Relaxed structures: Fm-3m BaO(100) on P4/nmm SnO(001)

1 cell of BaO(100) on 1 of SnO(001), with [01-1] along [100]; the film is strained by −2.6% and −2.6% in the plane and +2.1% along its normal. The learned potential PET-MAD placed the film on the substrate, for up to three pairs of terminations. DFT then relaxed up to 6 Å on each side of the interface, with the rest of the substrate held and the rest of the film rigid, and the same atoms of each slab alone.

The interface (7 Ba, 17 O and 10 Sn atoms), relaxed in r2SCAN+rVV10:
34
Lattice="3.7972 0 0 0 3.7972 0 0 0 56" pbc="T T F"
Sn 3.792 1.901 6.886
O 3.792 0.004 8.048
O 1.893 1.902 8.048
Sn 1.894 0.003 9.2
Sn 0 1.899 11.792
O 0 0 12.943
O 1.899 1.899 12.943
Sn 1.899 0 14.095
Sn 0 1.899 16.562
O 0 0 17.714
O 1.899 1.899 17.714
Sn 1.899 0 18.866
Sn 0 1.899 21.333
O 0 0 22.485
O 1.899 1.899 22.485
Sn 1.899 0 23.636
Sn 0.002 1.896 26.177
O 1.901 1.896 27.335
O 0.004 3.795 27.336
Sn 1.898 3.795 28.487
Ba 3.604 0.015 32.158
O 1.703 1.913 32.354
O 3.604 0.015 34.889
Ba 1.706 1.914 34.97
Ba 3.603 0.016 37.806
O 1.705 1.915 37.806
O 3.603 0.016 40.623
Ba 1.705 1.915 40.623
Ba 3.603 0.016 43.44
O 1.705 1.915 43.44
O 3.601 0.021 46.334
Ba 1.707 1.918 46.269
O 1.704 1.91 48.896
Ba 3.605 0.015 49.07

The strained slab of Fm-3m BaO(100) alone (7 Ba and 7 O atoms), relaxed in r2SCAN+rVV10:
14
Lattice="3.7972 0 0 0 3.7972 0 0 0 30.24" pbc="T T F"
Ba 3.603 0.021 6.684
O 1.705 1.917 6.847
O 3.603 0.022 9.376
Ba 1.705 1.919 9.477
Ba 3.605 0.021 12.305
O 1.706 1.92 12.305
O 3.605 0.021 15.122
Ba 1.706 1.92 15.122
Ba 3.605 0.021 17.939
O 1.706 1.92 17.939
O 3.603 0.026 20.834
Ba 1.708 1.923 20.768
O 1.705 1.915 23.395
Ba 3.606 0.02 23.57
